Relaxed structures from a DFT study of gaseous In(OAc)2; name: bis(acetato)indium

They can include metastable forms and fragments. An ion may have rearranged or come apart. Learned potentials proposed many of the starting structures.

The neutral form of In(OAc)2 (4 C, 6 H, 1 In and 4 O atoms, doublet), relaxed in ωB97X-D3(BJ):
15
pbc="F F F"
In -0.378 -1.396 -1.111
O 0.47 -2.124 0.861
C -0.475 -1.536 1.465
C -0.543 -1.541 2.968
O -1.361 -0.907 0.796
H -1.589 -1.575 3.3
H 0.031 -2.379 3.379
H -0.103 -0.598 3.331
O -0.885 0.588 -2.084
C 0.318 0.952 -1.931
C 0.758 2.332 -2.337
O 1.159 0.154 -1.398
H 1.798 2.312 -2.69
H 0.087 2.742 -3.102
H 0.713 2.978 -1.447

The cation of In(OAc)2 (4 C, 6 H, 1 In and 4 O atoms, charge +1, singlet), relaxed in ωB97X-D3(BJ):
15
pbc="F F F"
In 0.019 0.01 0.009
O -0.872 1.653 -0.94
C 0.041 1.635 -1.844
C 0.041 2.59 -2.983
O 0.942 0.727 -1.729
H -0.397 2.068 -3.851
H 1.072 2.864 -3.242
H -0.568 3.471 -2.75
O 0.613 -0.499 1.953
C -0.002 -1.623 1.856
C -0.044 -2.593 2.981
O -0.605 -1.851 0.744
H 0.843 -2.48 3.616
H -0.145 -3.616 2.598
H -0.938 -2.358 3.583

The anion of In(OAc)2 (4 C, 6 H, 1 In and 4 O atoms, charge -1, singlet), relaxed in ωB97X-D3(BJ):
15
pbc="F F F"
In -0.604 -1.618 -1.75
O -1.323 -1.055 0.391
C -0.477 -1.726 1.067
C -0.539 -1.573 2.585
O 0.393 -2.466 0.559
H 0.012 -2.382 3.084
H -0.077 -0.609 2.854
H -1.585 -1.548 2.927
O -0.948 0.986 -2.165
C 0.235 1.076 -1.771
C 0.873 2.457 -1.628
O 0.956 0.077 -1.447
H 1.937 2.423 -1.906
H 0.336 3.201 -2.234
H 0.811 2.755 -0.568
